Relaxed structures from a DFT study of MoO2I2 adsorbed on Mo(110) precovered with 10.7 H per nm²

They can include metastable forms and reference structures, such as a clean host or a free molecule. Learned potentials proposed many of the starting structures, and made any amorphous part.

A slab (H12I2Mo65O2), relaxed in rev-vdW-DF2 with the first 32 atoms held:
81
Lattice="10.9074 0 0 -3.6358 10.2836 0 0 0 25" pbc="T T F"
Mo 0 0 6
Mo 2.727 0 6
Mo 5.454 0 6
Mo 8.181 0 6
Mo -0.909 2.571 6
Mo 1.818 2.571 6
Mo 4.545 2.571 6
Mo 7.272 2.571 6
Mo -1.818 5.142 6
Mo 0.909 5.142 6
Mo 3.636 5.142 6
Mo 6.363 5.142 6
Mo -2.727 7.713 6
Mo 0 7.713 6
Mo 2.727 7.713 6
Mo 5.454 7.713 6
Mo 0.909 1.285 8.226
Mo 3.636 1.285 8.226
Mo 6.363 1.285 8.226
Mo 9.089 1.285 8.226
Mo 0 3.856 8.226
Mo 2.727 3.856 8.226
Mo 5.454 3.856 8.226
Mo 8.181 3.856 8.226
Mo -0.909 6.427 8.226
Mo 1.818 6.427 8.226
Mo 4.545 6.427 8.226
Mo 7.272 6.427 8.226
Mo -1.818 8.998 8.226
Mo 0.909 8.998 8.226
Mo 3.636 8.998 8.226
Mo 6.363 8.998 8.226
Mo 2.746 0.009 10.445
Mo 1.855 2.605 10.415
Mo 4.559 2.577 10.449
Mo 0.92 5.136 10.445
Mo 5.459 7.691 10.448
Mo 8.194 0.005 10.492
Mo -0.895 2.565 10.468
Mo 7.285 2.557 10.463
Mo -1.805 5.127 10.463
Mo 3.644 5.141 10.462
Mo 6.371 5.139 10.458
Mo 0.015 7.711 10.457
Mo 2.725 7.723 10.472
Mo 8.168 7.702 10.485
Mo 1.805 10.279 10.47
Mo 7.269 10.262 10.472
Mo 1.004 1.305 12.541
Mo 2.777 3.821 12.64
Mo 8.237 3.868 12.644
Mo -0.834 6.314 12.626
Mo 1.868 6.383 12.634
Mo -1.765 8.879 12.629
Mo 3.633 8.913 12.592
Mo 3.676 1.253 12.654
Mo 6.443 1.327 12.66
Mo 0.048 3.805 12.712
Mo 5.53 3.863 12.65
Mo 4.616 6.412 12.652
Mo 7.337 6.461 12.729
Mo 6.355 9.033 12.747
Mo 9.06 1.192 12.802
Mo 0.924 8.983 12.769
H 2.361 10.011 13.591
H 4.104 2.926 13.687
H 9.474 2.932 13.726
H 3.162 5.48 13.71
H -0.492 7.879 13.653
H 6.772 3.064 13.787
H 0.452 5.509 13.753
H 5.865 5.534 13.782
H 8.618 5.506 13.774
H 2.127 7.928 13.784
H 4.834 8.001 13.761
H 7.615 1.085 14.033
O 7.719 8.229 14.064
O 9.676 0.032 14.403
Mo 0.736 0.033 14.543
I 1.04 2.823 15.225
I -0.061 10.264 15.263

A slab (H12I2Mo65O2), relaxed in rev-vdW-DF2 with the first 32 atoms held:
81
Lattice="10.9074 0 0 -3.6358 10.2836 0 0 0 25" pbc="T T F"
Mo 0 0 6
Mo 2.727 0 6
Mo 5.454 0 6
Mo 8.181 0 6
Mo -0.909 2.571 6
Mo 1.818 2.571 6
Mo 4.545 2.571 6
Mo 7.272 2.571 6
Mo -1.818 5.142 6
Mo 0.909 5.142 6
Mo 3.636 5.142 6
Mo 6.363 5.142 6
Mo -2.727 7.713 6
Mo 0 7.713 6
Mo 2.727 7.713 6
Mo 5.454 7.713 6
Mo 0.909 1.285 8.226
Mo 3.636 1.285 8.226
Mo 6.363 1.285 8.226
Mo 9.089 1.285 8.226
Mo 0 3.856 8.226
Mo 2.727 3.856 8.226
Mo 5.454 3.856 8.226
Mo 8.181 3.856 8.226
Mo -0.909 6.427 8.226
Mo 1.818 6.427 8.226
Mo 4.545 6.427 8.226
Mo 7.272 6.427 8.226
Mo -1.818 8.998 8.226
Mo 0.909 8.998 8.226
Mo 3.636 8.998 8.226
Mo 6.363 8.998 8.226
Mo 2.769 0.05 10.409
Mo -0.884 2.546 10.437
Mo 6.353 5.135 10.446
Mo 5.467 0.015 10.46
Mo 1.827 2.556 10.453
Mo 4.558 2.581 10.466
Mo 7.281 2.574 10.461
Mo 0.91 5.144 10.461
Mo 3.616 5.144 10.483
Mo -1.822 5.154 10.467
Mo 0.017 7.714 10.455
Mo 2.722 7.708 10.483
Mo 5.461 7.693 10.491
Mo 8.159 7.702 10.46
Mo -3.622 10.269 10.469
Mo 4.561 10.261 10.472
Mo -1.73 9.009 12.508
Mo -0.014 3.779 12.6
Mo 8.178 3.776 12.591
Mo 2.781 3.879 12.642
Mo 0.921 8.968 12.647
Mo 3.696 8.998 12.65
Mo 3.659 1.242 12.688
Mo 6.402 1.248 12.67
Mo 9.122 1.235 12.652
Mo 0.964 1.284 12.7
Mo 5.491 3.856 12.661
Mo -0.924 6.31 12.662
Mo 4.612 6.4 12.653
Mo 7.304 6.367 12.693
Mo 1.79 6.374 12.774
Mo 6.417 9.002 12.852
H 3.159 7.394 13.587
H 4.996 0.37 13.725
H 4.068 2.933 13.711
H 9.456 2.91 13.719
H 1.303 2.993 13.694
H 0.277 5.291 13.72
H 4.954 8.102 13.724
H 7.669 0.387 13.789
H 10.396 0.492 13.784
H 6.743 2.928 13.758
H 5.806 5.502 13.82
H 2.673 5.244 13.969
O 8.643 6.195 14.324
Mo -2.231 8.111 14.665
O 6.943 8.625 14.838
I 2.165 0.648 15.214
I 0.747 7.785 15.271

A slab (H12I2Mo65O2), relaxed in rev-vdW-DF2 with the first 32 atoms held:
81
Lattice="10.9074 0 0 -3.6358 10.2836 0 0 0 25" pbc="T T F"
Mo 0 0 6
Mo 2.727 0 6
Mo 5.454 0 6
Mo 8.181 0 6
Mo -0.909 2.571 6
Mo 1.818 2.571 6
Mo 4.545 2.571 6
Mo 7.272 2.571 6
Mo -1.818 5.142 6
Mo 0.909 5.142 6
Mo 3.636 5.142 6
Mo 6.363 5.142 6
Mo -2.727 7.713 6
Mo 0 7.713 6
Mo 2.727 7.713 6
Mo 5.454 7.713 6
Mo 0.909 1.285 8.226
Mo 3.636 1.285 8.226
Mo 6.363 1.285 8.226
Mo 9.089 1.285 8.226
Mo 0 3.856 8.226
Mo 2.727 3.856 8.226
Mo 5.454 3.856 8.226
Mo 8.181 3.856 8.226
Mo -0.909 6.427 8.226
Mo 1.818 6.427 8.226
Mo 4.545 6.427 8.226
Mo 7.272 6.427 8.226
Mo -1.818 8.998 8.226
Mo 0.909 8.998 8.226
Mo 3.636 8.998 8.226
Mo 6.363 8.998 8.226
Mo 2.746 0.006 10.444
Mo 1.851 2.598 10.415
Mo 4.556 2.575 10.445
Mo 5.458 7.693 10.449
Mo 5.445 0.001 10.452
Mo 8.199 0.008 10.486
Mo -0.896 2.562 10.466
Mo 7.282 2.561 10.459
Mo -1.809 5.131 10.463
Mo 0.917 5.144 10.45
Mo 3.637 5.141 10.466
Mo 6.368 5.144 10.458
Mo 0.008 7.713 10.457
Mo 2.721 7.725 10.481
Mo 8.172 7.702 10.492
Mo 7.279 10.258 10.477
Mo 0.988 1.307 12.551
Mo 3.682 1.264 12.637
Mo 2.773 3.838 12.626
Mo 8.22 3.878 12.64
Mo -0.858 6.31 12.634
Mo 3.635 8.928 12.592
Mo 6.435 1.332 12.656
Mo 0.04 3.785 12.703
Mo 5.515 3.865 12.654
Mo 1.837 6.372 12.668
Mo 4.607 6.4 12.651
Mo 7.347 6.467 12.732
Mo -1.76 8.92 12.668
Mo 0.913 8.999 12.74
Mo 6.355 9.035 12.735
Mo 9.042 1.186 12.796
H 0.357 7.393 13.612
H 2.359 10.031 13.606
H 4.077 2.924 13.693
H 9.452 2.927 13.712
H 3.136 5.475 13.732
H 2.317 7.976 13.662
H 4.844 7.991 13.735
H 6.752 3.061 13.789
H 0.35 5.381 13.756
H 5.859 5.53 13.778
H 8.589 5.511 13.8
H 7.606 1.135 14.033
O 7.72 8.213 14.07
O 5.952 10.279 14.404
Mo 0.639 0.017 14.55
I -0.191 10.061 15.202
I 0.957 2.768 15.261

A slab (H12I2Mo65O2), relaxed in rev-vdW-DF2 with the first 32 atoms held:
81
Lattice="10.9074 0 0 -3.6358 10.2836 0 0 0 25" pbc="T T F"
Mo 0 0 6
Mo 2.727 0 6
Mo 5.454 0 6
Mo 8.181 0 6
Mo -0.909 2.571 6
Mo 1.818 2.571 6
Mo 4.545 2.571 6
Mo 7.272 2.571 6
Mo -1.818 5.142 6
Mo 0.909 5.142 6
Mo 3.636 5.142 6
Mo 6.363 5.142 6
Mo -2.727 7.713 6
Mo 0 7.713 6
Mo 2.727 7.713 6
Mo 5.454 7.713 6
Mo 0.909 1.285 8.226
Mo 3.636 1.285 8.226
Mo 6.363 1.285 8.226
Mo 9.089 1.285 8.226
Mo 0 3.856 8.226
Mo 2.727 3.856 8.226
Mo 5.454 3.856 8.226
Mo 8.181 3.856 8.226
Mo -0.909 6.427 8.226
Mo 1.818 6.427 8.226
Mo 4.545 6.427 8.226
Mo 7.272 6.427 8.226
Mo -1.818 8.998 8.226
Mo 0.909 8.998 8.226
Mo 3.636 8.998 8.226
Mo 6.363 8.998 8.226
Mo 4.546 2.557 10.444
Mo 7.261 2.553 10.444
Mo -2.72 7.715 10.443
Mo 0.017 7.728 10.443
Mo 2.748 7.714 10.437
Mo 2.73 0.001 10.457
Mo 1.817 2.571 10.456
Mo 9.978 2.573 10.487
Mo 0.911 5.149 10.455
Mo 3.64 5.142 10.458
Mo 6.39 5.125 10.497
Mo 9.086 5.129 10.505
Mo 5.48 7.704 10.454
Mo -3.611 10.272 10.46
Mo 1.824 10.268 10.46
Mo 4.557 10.282 10.471
Mo 3.683 1.244 12.642
Mo 9.127 1.265 12.624
Mo 2.787 3.766 12.629
Mo 5.446 3.751 12.631
Mo -0.872 6.507 12.576
Mo 6.439 8.895 12.628
Mo 0.985 8.993 12.592
Mo 6.415 1.239 12.659
Mo 0.935 1.277 12.657
Mo 0.079 3.842 12.717
Mo 1.867 6.378 12.669
Mo 4.564 6.368 12.65
Mo 7.261 6.391 12.71
Mo -1.826 8.941 12.7
Mo 3.693 8.946 12.659
Mo 8.207 3.822 12.814
H 4.959 0.346 13.737
H 7.697 0.327 13.734
H 10.425 0.341 13.705
H 2.245 0.357 13.706
H 3.149 5.484 13.733
H 2.242 8.074 13.712
H 6.686 2.825 13.762
H 1.325 2.893 13.783
H 4.012 2.891 13.775
H 5.569 5.342 13.789
H 4.973 8.048 13.759
O 0.445 5.561 13.939
H 9.462 3.217 14.152
O 7.737 5.25 14.35
Mo -1.319 5.026 14.745
I -1.198 7.938 15.31
I -0.447 4.108 17.086

A slab (H12I2Mo65O2), relaxed in rev-vdW-DF2 with the first 32 atoms held:
81
Lattice="10.9074 0 0 -3.6358 10.2836 0 0 0 25" pbc="T T F"
Mo 0 0 6
Mo 2.727 0 6
Mo 5.454 0 6
Mo 8.181 0 6
Mo -0.909 2.571 6
Mo 1.818 2.571 6
Mo 4.545 2.571 6
Mo 7.272 2.571 6
Mo -1.818 5.142 6
Mo 0.909 5.142 6
Mo 3.636 5.142 6
Mo 6.363 5.142 6
Mo -2.727 7.713 6
Mo 0 7.713 6
Mo 2.727 7.713 6
Mo 5.454 7.713 6
Mo 0.909 1.285 8.226
Mo 3.636 1.285 8.226
Mo 6.363 1.285 8.226
Mo 9.089 1.285 8.226
Mo 0 3.856 8.226
Mo 2.727 3.856 8.226
Mo 5.454 3.856 8.226
Mo 8.181 3.856 8.226
Mo -0.909 6.427 8.226
Mo 1.818 6.427 8.226
Mo 4.545 6.427 8.226
Mo 7.272 6.427 8.226
Mo -1.818 8.998 8.226
Mo 0.909 8.998 8.226
Mo 3.636 8.998 8.226
Mo 6.363 8.998 8.226
Mo 2.748 0.006 10.437
Mo 5.444 0.007 10.449
Mo 1.848 2.595 10.408
Mo 4.556 2.579 10.444
Mo 0.912 5.144 10.446
Mo 8.194 0.01 10.481
Mo -0.9 2.563 10.464
Mo 7.28 2.562 10.469
Mo -1.81 5.135 10.475
Mo 3.637 5.143 10.473
Mo 6.369 5.145 10.463
Mo 0.004 7.71 10.454
Mo 2.715 7.728 10.481
Mo 5.455 7.689 10.456
Mo 8.17 7.703 10.492
Mo 7.277 10.261 10.471
Mo 0.986 1.312 12.542
Mo 3.684 1.266 12.641
Mo 2.766 3.825 12.62
Mo 8.214 3.879 12.647
Mo -0.846 6.329 12.644
Mo 3.622 8.954 12.583
Mo 6.422 1.314 12.669
Mo 0.029 3.785 12.701
Mo 5.51 3.871 12.656
Mo 1.83 6.359 12.678
Mo 4.6 6.411 12.681
Mo 7.339 6.47 12.733
Mo -1.757 8.925 12.671
Mo 0.874 9.005 12.698
Mo 6.364 9.051 12.727
Mo 9.034 1.193 12.802
H 3.066 7.43 13.592
H 2.353 9.911 13.646
H 4.075 2.928 13.696
H 9.445 2.929 13.719
H 3.055 5.372 13.741
H 0.562 7.377 13.697
H 4.964 8.058 13.662
H 6.744 3.045 13.783
H 0.361 5.374 13.751
H 5.856 5.528 13.791
H 8.593 5.523 13.795
H 7.594 1.097 14.041
O 7.726 8.225 14.069
O 9.595 0.011 14.404
Mo 0.643 0.03 14.547
I -0.192 10.048 15.18
I 0.959 2.773 15.261
